Relaxed structures: Na4ReN2S

In Na4ReN2S, every Re atom was replaced by Mn or Os. Each began in the structure of Na4ReN2S, and the atoms and the lattice relaxed within its symmetry.

Na4ReN2S (P4/mmm), unstable to distortion according to a learned potential, relaxed in PBEsol (GPAW):
{"group": "P4/mmm", "cell": {"a": 3.881, "c": 8.83}, "sites": [["N", "2e", 0, 0.5, 0.5], ["Na", "2g", 0, 0, 0.3252], ["Na", "2h", 0.5, 0.5, 0.141], ["Re", "1d", 0.5, 0.5, 0.5], ["S", "1a", 0, 0, 0]]}

Na4MnN2S (P4/mmm), relaxed in PBEsol (GPAW):
{"group": "P4/mmm", "cell": {"a": 3.701, "c": 8.849}, "sites": [["Mn", "1d", 0.5, 0.5, 0.5], ["N", "2e", 0, 0.5, 0.5], ["Na", "2g", 0, 0, 0.3268], ["Na", "2h", 0.5, 0.5, 0.1409], ["S", "1a", 0, 0, 0]]}

Na4OsN2S (P4/mmm), unstable to distortion according to a learned potential, relaxed in PBEsol (GPAW):
{"group": "P4/mmm", "cell": {"a": 3.845, "c": 8.735}, "sites": [["N", "2e", 0, 0.5, 0.5], ["Na", "2g", 0, 0, 0.3271], ["Na", "2h", 0.5, 0.5, 0.1428], ["Os", "1d", 0.5, 0.5, 0.5], ["S", "1a", 0, 0, 0]]}
